Relaxed structures from a DFT study of AlH2Cl adsorbed on Al/Rh-terminated RhAl(110)

They can include metastable forms and reference structures, such as a clean host or a free molecule. Learned potentials proposed many of the starting structures, and made any amorphous part.

A slab (Al33ClH2Rh32), relaxed in rev-vdW-DF2 with the first 32 atoms held:
68
Lattice="10.3569 0 0 -3.4523 9.7646 0 0 0 22.5" pbc="T T F"
Rh 0.863 1.221 6
Al 3.452 1.221 6
Rh 6.042 1.221 6
Al 8.631 1.221 6
Al 0 3.662 6
Rh 2.589 3.662 6
Al 5.178 3.662 6
Rh 7.768 3.662 6
Rh -0.863 6.103 6
Al 1.726 6.103 6
Rh 4.315 6.103 6
Al 6.905 6.103 6
Al -1.726 8.544 6
Rh 0.863 8.544 6
Al 3.452 8.544 6
Rh 6.042 8.544 6
Al 0 0 8.114
Rh 2.589 0 8.114
Al 5.178 0 8.114
Rh 7.768 0 8.114
Rh -0.863 2.441 8.114
Al 1.726 2.441 8.114
Rh 4.315 2.441 8.114
Al 6.905 2.441 8.114
Al -1.726 4.882 8.114
Rh 0.863 4.882 8.114
Al 3.452 4.882 8.114
Rh 6.042 4.882 8.114
Rh -2.589 7.324 8.114
Al 0 7.324 8.114
Rh 2.589 7.324 8.114
Al 5.179 7.324 8.114
Rh 0.857 1.224 10.183
Al 3.449 1.223 10.238
Rh 6.079 1.197 10.212
Al 8.645 1.241 10.245
Rh 2.584 3.666 10.183
Al 5.178 3.662 10.239
Rh 7.772 3.658 10.183
Rh -0.858 6.1 10.183
Al 1.712 6.083 10.245
Rh 4.278 6.127 10.211
Al 6.908 6.101 10.238
Al -1.726 8.544 10.239
Rh 0.898 8.517 10.212
Rh 6.007 8.571 10.212
Al 0 3.662 10.26
Al 3.452 8.544 10.254
Rh 2.572 0.003 12.24
Rh 4.307 2.456 12.24
Rh 6.049 4.868 12.24
Rh -2.574 7.321 12.24
Rh 9.489 2.435 12.265
Rh 0.867 4.889 12.265
Rh 7.783 0.024 12.433
Al 5.1 0.056 12.362
Al 1.729 2.439 12.448
Al 6.881 2.467 12.436
Al 3.475 4.858 12.435
Al 8.627 4.885 12.448
Al -0.032 7.337 12.436
Rh 2.572 7.3 12.433
Al 5.255 7.269 12.363
Al -3.422 9.752 12.435
H 8.07 0.411 14.008
H 2.302 6.901 14.007
Al 3.444 8.549 14.304
Cl 3.427 8.559 16.399

A slab (Al33ClH2Rh32), relaxed in rev-vdW-DF2 with the first 32 atoms held:
68
Lattice="10.3569 0 0 -3.4523 9.7646 0 0 0 22.5" pbc="T T F"
Rh 0.863 1.221 6
Al 3.452 1.221 6
Rh 6.042 1.221 6
Al 8.631 1.221 6
Al 0 3.662 6
Rh 2.589 3.662 6
Al 5.178 3.662 6
Rh 7.768 3.662 6
Rh -0.863 6.103 6
Al 1.726 6.103 6
Rh 4.315 6.103 6
Al 6.905 6.103 6
Al -1.726 8.544 6
Rh 0.863 8.544 6
Al 3.452 8.544 6
Rh 6.042 8.544 6
Al 0 0 8.114
Rh 2.589 0 8.114
Al 5.178 0 8.114
Rh 7.768 0 8.114
Rh -0.863 2.441 8.114
Al 1.726 2.441 8.114
Rh 4.315 2.441 8.114
Al 6.905 2.441 8.114
Al -1.726 4.882 8.114
Rh 0.863 4.882 8.114
Al 3.452 4.882 8.114
Rh 6.042 4.882 8.114
Rh -2.589 7.324 8.114
Al 0 7.324 8.114
Rh 2.589 7.324 8.114
Al 5.179 7.324 8.114
Rh 0.863 1.214 10.178
Al 3.456 1.221 10.243
Rh 6.049 1.218 10.186
Al 8.625 1.212 10.231
Rh 2.564 3.68 10.2
Al 5.177 3.658 10.233
Rh 7.777 3.664 10.205
Rh -0.846 6.074 10.226
Al 1.734 6.117 10.241
Rh 4.303 6.112 10.179
Al 6.901 6.106 10.24
Al -1.722 8.544 10.236
Rh 0.871 8.538 10.184
Rh 6.036 8.548 10.183
Al -0.003 3.654 10.262
Al 3.455 8.551 10.255
Rh 4.334 2.439 12.24
Rh 6.002 4.887 12.225
Rh -2.596 7.355 12.231
Rh -0.844 9.751 12.245
Rh 7.794 0.026 12.259
Rh -0.824 2.444 12.283
Rh 2.593 7.324 12.256
Al 5.196 0.013 12.431
Al 1.766 2.393 12.413
Rh 0.931 4.875 12.378
Al 3.468 4.86 12.449
Al -0.011 7.317 12.408
Al 5.182 7.34 12.408
Al 0.02 0.025 12.484
Al 6.932 2.459 12.469
Al 8.521 4.926 12.544
H 0.91 5.303 13.971
Al -0.294 3.756 14.309
H -1.669 4.842 14.326
Cl 0.228 3.248 16.288
